Relaxed structures: amorphous Si50Al32Y18 oxynitride with 47% N

A learned potential made each cell by melting and quenching, and DFT then relaxed it at 0 K.

A cell of the glass, with its volume free (Al13N27O31Si20Y8), relaxed in r2SCAN+rVV10:
99
Lattice="10.4596 0 0 0 10.4596 0 0 0 10.4596" pbc="T T T"
N 0.548 6.356 0.099
O 9.998 0.778 0.241
N 6.971 6.28 0.22
N 1.128 9.167 0.19
O 8.86 3.749 0.407
Si 10.323 7.97 0.488
N 2.199 1.399 0.613
O 6.087 9.076 0.617
Y 8.148 1.637 0.66
O 5.983 4.091 0.679
O 4.185 5.973 0.752
Al 7.422 7.916 0.833
Si 0.918 0.275 0.963
Al 7.624 4.811 1.116
Al 5.246 2.588 1.28
O 1.355 3.933 1.474
Si 0.923 5.518 1.524
N 3.467 8.517 1.496
Si 2.381 2.648 1.733
Al 4.953 9.581 1.947
O 3.837 3.332 1.976
Si 3.668 6.86 1.98
O 5.257 0.896 2.091
N 9.903 7.996 2.153
O 2.1 6.409 2.251
N 7.999 0.355 2.453
N 0.572 0.075 2.66
O 6.713 2.675 2.658
O 10.245 5.442 2.67
O 7.419 7.725 2.685
N 7.677 5.093 2.897
Al 9.296 9.64 2.932
Si 6.613 0.983 3.135
Al 8.823 6.543 3.214
N 2.159 2.192 3.344
Y 1.552 8.415 3.408
N 4.429 6.729 3.451
Si 6.858 4.01 3.836
Al 6.042 7.669 3.801
N 5.349 9.364 3.759
Y 0.388 3.64 3.856
Si 1.308 0.874 4.033
Al 3.482 3.349 4.192
O 2.253 4.674 4.438
N 5.21 4.168 4.452
N 9.371 9.112 4.69
N 6.299 1.181 4.755
Si 4.72 5.772 4.829
O 2.106 10.113 4.753
O 0.367 1.737 5.067
N 9.096 6.393 5.141
Si 5.521 10.197 5.245
N 7.912 3.684 5.264
N 6.107 6.608 5.413
N 1.231 7.479 5.58
Si 9.994 7.779 5.687
O 3.297 2.592 5.782
Si 9.076 4.888 5.943
Al 1.833 5.713 5.89
Al 7.314 2.017 5.995
O 0.242 4.431 5.977
Si 8.381 9.647 5.979
O 3.706 5.814 6.179
N 6.701 9.237 6.155
N 4.38 0.117 6.48
O 8.46 0.741 6.451
Si 6.211 7.688 6.706
Si 4.209 1.771 6.837
Y 2.521 9.368 6.912
N 9.275 8.663 7.119
N 5.814 2.379 7.219
Y 1.074 2.456 7.22
Y 6.437 4.756 7.289
O 4.675 7.889 7.424
O 8.603 4.736 7.501
O 1.088 0.299 7.595
O 1.981 5.714 7.812
N 7.132 7.176 8.003
O 3.188 2.027 8.142
Al 3.663 6.452 8.062
O 10.035 6.625 8.2
O 9.633 2.192 8.282
Si 8.713 7.598 8.402
Y 9.645 0.088 8.542
Si 6.307 2.082 8.842
O 4.903 5.375 8.858
Si 0.725 5.758 8.936
Y 5.681 9.512 8.915
O 7.275 3.374 9.003
Al 9.11 3.7 9.001
O 0.396 4.19 8.965
O 7.309 0.729 9.078
O 2.846 7.434 9.313
N 3.568 9.889 9.369
Al 3.446 1.201 9.694
N 5.162 1.825 10.044
N 8.886 8.322 9.996
Si 2.791 8.732 10.301
Si 5.514 5.514 10.416

A cell of the glass, with its volume free (Al14N29O32Si22Y7), relaxed in r2SCAN+rVV10:
104
Lattice="10.7957 0 0 0 10.7957 0 0 0 10.7957" pbc="T T T"
Al 7.62 2.581 0.105
O 4.034 6.646 0.133
Si 8.971 7.624 0.113
O 3.525 9.714 0.093
O 0.454 10.217 0.241
Si 0.623 6.225 0.301
Y 5.359 8.49 0.281
Y 10.739 1.651 0.442
N 8.267 5.991 0.352
O 9.18 3.392 0.54
Si 2.393 4.065 0.824
O 1.751 7.317 0.796
N 1.81 2.52 1.248
Si 9.116 4.879 1.347
O 5.97 5.217 1.364
Si 3.156 6.601 1.506
N 9.279 8.633 1.46
Si 5.287 1.638 1.603
O 10.543 5.646 1.614
O 6.619 2.675 1.731
Si 10.525 9.791 1.657
N 2.614 5.141 2.12
N 6.419 8.217 2.149
O 5.805 0.238 2.151
N 9.959 0.439 2.375
O 2.661 0.136 2.532
Si 6.615 4.249 2.495
Al 7.902 9.041 2.535
Si 2.451 1.707 2.564
O 4.128 2.262 2.646
N 3.766 7.725 2.574
O 0.791 9.096 2.74
N 8.275 4.488 2.755
Al 2.746 9.236 3.028
Si 5.327 7.935 3.432
Si 6.021 10.666 3.81
N 5.728 4.173 3.884
Y 1.097 5.837 3.909
N 7.746 10.273 3.897
Si 9.264 0.491 3.959
O 1.844 2.245 3.973
N 4.807 9.495 4.093
Al 4.725 2.764 4.328
Si 8.958 3.899 4.298
O 10.482 4.359 4.299
N 8.795 2.122 4.477
O 10.355 7.562 4.48
Si 0.455 8.965 4.458
N 6.191 6.93 4.563
N 5.746 1.278 4.739
N 2.095 8.83 4.781
Si 6.295 5.319 5.014
N 10.267 10.279 5.152
N 7.962 4.843 5.399
Al 3.467 9.771 5.431
Al 7.307 1.869 5.452
Si 2.246 2.125 5.554
Y 8.372 7.269 5.693
O 2.833 0.606 5.826
N 3.673 3.037 5.778
O 1.903 5.712 5.822
O 5.619 4.971 6.502
O 4.587 9.854 6.714
N 1.091 2.305 6.751
Si 10.095 9.982 6.935
Y 4.862 1.184 7.063
Al 4.128 4.213 7.082
O 9.89 8.359 7.066
N 6.992 2.136 7.174
Si 1.832 5.806 7.415
O 6.687 8.098 7.395
Y 7.468 4.351 7.651
O 0.718 10.246 7.821
N 8.812 10.677 7.768
Si 0.247 3.21 7.9
O 0.528 4.813 7.894
N 8.581 6.318 7.922
Al 1.544 0.997 8.007
O 9.405 3.088 7.973
O 1.246 7.204 8.049
Al 5.247 8.963 7.961
Al 8.45 1.593 8.091
N 3.266 5.369 8.117
Al 10.253 7.042 8.263
O 4.603 3.014 8.385
Si 7.394 7.292 8.634
O 3.068 0.542 8.718
O 3.933 8.099 8.739
O 0.663 2.161 9.163
Al 4.213 6.424 9.18
N 5.819 10.215 9.205
Al 7.679 10.2 9.197
N 6.102 6.422 9.443
Y 1.852 8.941 9.62
N 7.923 8.444 9.831
Al 4.279 0.176 9.94
O 8.155 1.192 9.948
Si 4.928 3.158 9.962
N 6.583 3.818 10.015
N 10.458 7.218 10.112
O 1.314 4.843 10.573
O 3.781 4.005 10.711
Si 6.703 5.424 10.693
N 4.954 1.661 10.78

A cell of the glass, with its volume free (Al13N27O31Si20Y8), relaxed in r2SCAN+rVV10:
99
Lattice="10.7786 0 0 0 10.7786 0 0 0 10.7786" pbc="T T T"
N 1.391 6.435 0.242
Si 0.909 1.08 0.387
O 9.01 2.721 0.526
Al 5.061 1.469 0.713
O 6.462 2.738 0.876
N 0.949 2.597 1.182
Y 5.262 8.965 1.236
Si 2.122 9.408 1.434
Si 10.153 3.206 1.543
Si 8.515 9.276 1.502
N 0.958 10.586 1.515
Al 2.644 3.5 1.561
N 9.57 7.875 1.653
Al 2.369 6.517 1.8
O 4.041 7.088 1.793
N 10.112 4.856 1.853
N 4.077 2.488 1.993
O 5.605 0.357 2.121
O 5.921 5.009 2.346
O 1.508 8.072 2.264
O 3.4 9.837 2.295
O 9.075 10.67 2.331
N 7.137 8.799 2.401
Al 5.809 3.257 2.482
N 2.764 5.065 2.943
Si 10.702 7.932 2.917
O 9.609 2.521 3.034
Al 4.557 5.897 3.028
Y 7.399 6.672 3.075
Al 10.731 10.729 3.058
Y 3.863 0.894 3.519
Si 10.257 5.091 3.52
Y 7.22 0.204 3.552
O 0.15 6.554 3.745
N 6.652 2.399 3.869
N 10.531 9.172 4.046
N 0.871 1.187 4.143
N 8.751 4.941 4.345
Si 10.615 2.488 4.364
N 0.592 4.021 4.378
N 5.486 6.642 4.383
Al 8.101 3.204 4.505
Si 2.276 4.518 4.55
O 3.328 3.274 4.886
O 8.527 7.523 4.942
Si 9.377 8.903 5.271
N 3.039 0.337 5.624
N 9.441 2.398 5.646
N 8.284 10.194 5.573
Si 1.501 0.893 5.711
Al 8.551 5.987 5.831
O 5.462 10.274 5.912
N 2.112 5.364 6.044
Si 5.795 6.589 5.986
Al 9.33 0.709 6.444
O 0.306 0.107 6.465
O 7.013 5.521 6.522
Al 3.39 2.743 6.592
O 1.598 2.296 6.667
Al 6.849 9.54 6.672
Si 4.272 0.223 6.767
O 6.404 7.87 6.767
O 10.016 8.573 6.764
Y 0.321 4.161 7.015
O 9.794 6.034 7.117
O 4.611 6.154 7.058
N 4.798 1.769 7.199
Si 3.116 5.636 7.358
O 3.215 3.994 7.979
Si 9.855 7.504 7.985
O 9.275 0.314 8.122
O 3.549 10.208 8.14
O 6.967 9.854 8.378
Al 5.88 2.362 8.561
Y 0.422 10.262 8.556
Y 6.554 6.091 8.845
N 2.573 6.363 8.795
N 8.482 7.502 8.968
N 0.343 8.009 9.003
N 5.613 4.165 9.055
O 0.45 4.614 9.217
N 7.501 2.075 9.316
Si 4.106 3.714 9.547
Si 7.476 8.818 9.53
Al 8.628 0.686 9.732
Si 3.343 10.391 9.746
Si 1.786 7.588 9.753
O 4.453 2.128 9.864
Si 1.818 5.19 9.901
O 2.094 0.713 9.977
O 10.413 0.839 10.193
O 6.203 7.944 10.155
O 7.949 4.863 10.329
Si 7.617 3.249 10.544
N 2.57 8.973 10.51
O 4.664 10.648 10.615
N 2.965 4.235 10.659
N 8.2 9.86 10.685
Y 9.775 6.211 10.774

A cell of the glass, with its volume free (Al14N29O32Si22Y7), relaxed in r2SCAN+rVV10:
104
Lattice="10.7673 0 0 0 10.7673 0 0 0 10.7673" pbc="T T T"
O 2.175 10.194 0.007
O 6.893 7.797 0.314
Si 6.194 3.588 0.448
O 4.12 6.105 0.467
O 6.397 10.293 0.52
Si 0.092 1.452 0.772
N 7.005 2.187 1.001
Y 1.772 6.114 1.044
O 4.487 8.62 0.961
Si 6.122 8.87 1.249
O 1.613 1.994 1.296
N 9.747 2.544 1.369
Al 10.389 4.242 1.44
O 10.715 10.75 1.428
N 9.633 5.955 1.508
Si 0.015 9.124 1.47
Al 2.904 9.507 1.497
N 6.171 4.739 1.667
O 3.84 0.227 1.804
Si 4.78 5.656 1.901
N 1.49 8.392 1.957
Si 8.322 2.15 2.107
O 3.299 5.269 2.558
N 9.574 8.652 2.634
O 8.31 0.675 2.694
N 0.943 4.192 2.708
O 6.68 8.978 2.788
Si 1.744 2.672 2.905
Si 9.342 6.894 2.888
O 8.195 3.506 3.132
Al 6.898 5.241 3.281
N 5.307 6.466 3.344
Al 8.26 9.862 3.299
Si 3.919 0.737 3.365
N 3.335 2.348 3.526
O 0.815 1.812 3.937
N 7.972 6.682 3.866
O 10.588 6.469 3.989
N 5.443 0.823 4.081
Al 3.617 6.082 4.121
N 2.928 10.284 4.193
Al 0.404 4.816 4.334
Al 6.376 7.655 4.263
Y 0.856 8.411 4.304
N 2.872 7.582 4.635
Si 8.28 3.48 4.782
Al 1.587 0.647 4.975
N 6.733 4.282 4.971
O 2.003 4.968 5.103
Si 3.623 8.972 5.135
O 7.757 10.136 5.05
O 8.298 1.962 5.22
Si 6.121 10.552 5.188
Y 4.868 2.579 5.337
N 5.385 8.998 5.256
O 0.306 10.296 5.362
N 9.703 4.217 5.46
O 4.397 5.248 5.693
Si 6.046 5.262 6.214
N 6.485 6.868 6.325
O 10.396 8.091 6.312
Si 2.891 4.938 6.445
Y 8.865 6.663 6.382
N 2.343 0.943 6.603
Al 8.065 0.951 6.569
N 6.159 0.778 6.667
O 3.331 3.454 6.867
N 3.411 8.962 6.892
Al 10.687 9.685 6.96
Si 9.777 3.721 7.139
Al 5.426 8.226 7.154
O 6.164 4.175 7.499
O 2.435 5.985 7.514
O 9.383 0.077 7.579
Al 2.116 2.426 7.557
Si 2.728 10.409 7.627
N 0.535 3.413 7.708
N 8.538 2.403 7.911
N 8.81 4.893 7.927
Al 2.878 7.553 8.049
Si 5.524 0.254 8.203
O 6.253 9.486 8.213
N 1.218 9.749 8.284
Si 7.543 3.844 8.361
O 4.663 7.381 8.59
O 8.864 7.467 8.58
N 3.922 0.226 8.687
Si 9.397 1.202 8.954
O 2.325 2.78 9.309
O 6.133 1.248 9.382
Si 0.755 3.312 9.444
Y 7.972 9.023 9.588
N 0.014 1.738 9.797
N 2.339 7.689 9.838
Si 1.368 9.096 9.84
O 7.236 4.159 9.948
Y 9.14 5.896 10.036
N 8.514 0.371 10.078
Al 4.157 7.525 10.265
N 0.363 4.599 10.463
Y 3.531 1.465 10.608
O 10.619 8.751 10.583
Si 7.066 0.894 10.694
O 4.739 3.218 10.715

A cell of the glass, with its volume free (Al13N27O31Si20Y8), relaxed in r2SCAN+rVV10:
99
Lattice="10.7258 0 0 0 10.7258 0 0 0 10.7258" pbc="T T T"
N 1.15 0.873 0.021
O 5.778 2.968 0.018
N 1.85 6.02 0.022
O 1.406 8.761 0.294
O 8.199 8.079 0.383
Al 10.167 8.561 0.376
N 3.659 1.442 0.63
Al 2.9 4.61 0.641
N 10.009 4.92 0.712
Si 7.187 6.877 0.791
Si 2.009 1.735 1.195
O 3.746 9.642 1.211
N 5.679 7.465 1.305
N 1.704 3.411 1.426
N 4.428 4.855 1.738
Al 5.616 3.44 1.765
Si 0.123 3.797 1.781
O 7.4 3.51 1.905
O 7.908 6.14 2.021
N 10.412 7.918 2.1
Si 4.862 8.765 2.059
Al 4.209 0.499 2.191
Al 9.642 6.178 2.213
Si 4.765 6.368 2.325
N 9.973 2.52 2.393
Y 1.874 8.855 2.486
O 5.079 1.986 2.751
N 2.218 0.905 2.858
N 3.698 7.609 2.859
Si 8.434 2.866 2.995
O 0.031 5.045 3.104
N 5.375 9.933 3.16
O 7.902 1.459 3.552
Si 9.858 8.385 3.63
O 5.841 6.356 3.757
O 9.201 9.828 3.832
O 5.938 3.74 4.117
Y 10.076 1.075 4.201
Si 5.097 2.365 4.347
N 9.097 7.038 4.32
Si 2.104 1.823 4.37
O 8.946 3.727 4.372
Si 10.539 4.225 4.585
O 0.59 8.309 4.563
N 1.162 3.226 4.67
Al 7.41 6.781 4.836
Y 7.155 10.557 4.828
Si 5.508 5.105 4.863
Y 4.513 8.301 4.946
N 3.559 2.418 5.046
O 3.941 5.124 4.995
O 5.872 1.451 5.388
O 3.352 9.99 5.396
O 1.222 0.83 5.541
Al 10.469 6.947 5.567
O 6.855 8.291 5.623
O 6.716 5.508 5.847
Al 2.734 4.068 5.863
O 8.831 0.883 6.049
N 10.667 5.211 5.97
O 2.998 7.497 6.135
Y 4.148 0.776 6.674
Y 1.733 9.087 6.657
O 10.417 7.887 7.06
O 9.324 3.236 7.199
N 5.99 10.155 7.198
Al 1.149 1.32 7.337
Si 6.501 8.56 7.343
O 2.08 2.801 7.374
N 3.009 5.113 7.413
Si 8.993 1.649 7.485
Si 10.027 4.662 7.495
Al 3.636 6.823 7.668
N 5.527 7.217 7.792
O 2.341 0.129 7.877
N 8.819 5.774 8.069
N 10.372 0.995 8.245
Si 9.469 7.365 8.308
O 7.602 1.702 8.358
N 7.943 8.237 8.393
Si 2.252 4.085 8.471
Al 7.051 6.419 8.528
Al 6.318 0.542 8.667
N 2.649 8.088 8.733
O 4.748 1.434 8.837
N 0.521 4.552 8.768
N 10.561 7.212 9.702
N 3.249 3.656 9.789
Si 1.676 7.51 9.936
Si 10.323 0.834 10.014
Al 7.952 9.422 9.973
Y 2.837 10.303 9.95
Si 4.337 2.417 10.123
O 6.496 10.302 10.071
Si 0.281 5.511 10.184
O 7.009 5.848 10.224
N 9.588 10.07 10.33
O 9.407 2.122 10.423
Y 8.04 3.588 10.407

A cell of the glass, with its volume free (Al13N28O32Si22Y7), relaxed in r2SCAN+rVV10:
102
Lattice="10.744 0 0 0 10.744 0 0 0 10.744" pbc="T T T"
Al 7.729 8.279 0.174
N 10.176 2.845 0.437
Y 4.568 10.334 0.498
Si 10.632 9.237 0.728
O 8.66 5.044 0.827
Si 1.114 2.603 1.004
N 6.753 6.895 1.041
N 4.914 2.314 1.077
N 4.115 8.256 1.319
N 9.016 9.109 1.266
Al 3.865 3.783 1.423
O 4.572 5.391 1.524
N 1.647 6.535 1.479
Si 5.107 6.961 1.724
N 1.13 9.312 1.833
Y 7.193 2.493 1.903
N 2.076 3.735 1.861
Si 7.847 5.893 1.894
O 0.895 1.414 2.073
Al 2.425 8.084 2.116
O 7.236 0.283 2.435
Si 1.482 5.183 2.453
Si 8.606 9.965 2.701
O 7.146 4.68 2.771
O 10.681 4.773 3.042
O 8.788 6.636 3.024
Al 0.819 10.581 2.972
O 5.414 7.291 3.393
N 9.786 0.059 3.576
O 7.642 9.037 3.771
O 2.322 5.385 3.851
Al 6.421 10.358 3.9
N 2.698 7.949 4.017
N 4.685 9.924 3.966
Si 9.823 5.767 4.056
Y 0.577 2.23 4.156
Si 4.315 8.27 4.222
N 1.984 0.347 4.258
O 4.302 1.846 4.289
N 6.951 2.724 4.333
Si 7.225 4.402 4.456
Si 3.622 0.404 4.621
Si 1.928 6.665 4.8
N 0.187 6.791 4.845
Al 5.053 3.211 5.104
N 5.818 5.017 5.144
N 8.659 5.076 5.09
Y 7.179 7.246 5.13
O 7.035 0.254 5.405
O 0.945 3.797 5.541
O 4.772 7.682 5.743
Si 7.119 1.83 5.773
O 0.459 9.166 5.896
Y 9.318 10.581 5.867
O 0.276 1.149 6.006
Al 1.53 10.592 6.09
O 3.429 0.048 6.243
N 3.797 3.787 6.347
Si 10.515 7.726 6.266
Si 2.204 4.285 6.418
Al 4.552 5.581 6.393
N 2.517 6.076 6.378
O 8.522 1.986 6.501
N 8.899 8.208 6.47
O 5.816 2.3 6.635
O 6.586 8.49 7.081
Y 9.937 3.506 7.227
Si 5.09 7.914 7.444
N 0.157 6.756 7.611
Al 4.467 2.721 7.724
N 5.274 6.316 7.914
Si 8.013 8.541 7.888
O 1.62 10.193 7.86
N 1.598 4.248 8.014
Si 1.632 5.997 8.017
O 4.301 9.089 8.135
Al 3.375 10.61 8.118
O 3.123 1.704 8.154
O 8.044 10.173 8.282
N 10.65 1.977 8.64
Al 1.656 2.53 8.821
N 8.813 4.644 8.899
Al 9.67 6.393 8.936
O 4.961 3.615 9.166
N 8.207 7.539 9.248
N 5.768 1.034 9.425
O 2.339 6.584 9.366
Si 7.198 0.156 9.539
Y 6.674 5.355 9.492
Al 1.335 9.797 9.516
O 2.951 10.359 9.937
Si 9.973 1.455 10.05
Si 5.601 2.518 10.244
N 0.045 5.589 10.204
N 0.506 8.283 10.203
O 8.387 1.029 10.278
Si 9.66 4.375 10.424
O 2.064 2.332 10.491
O 6.675 9.632 10.485
O 0.016 10.734 10.482
O 6.953 3.367 10.646
Si 1.19 6.735 10.595
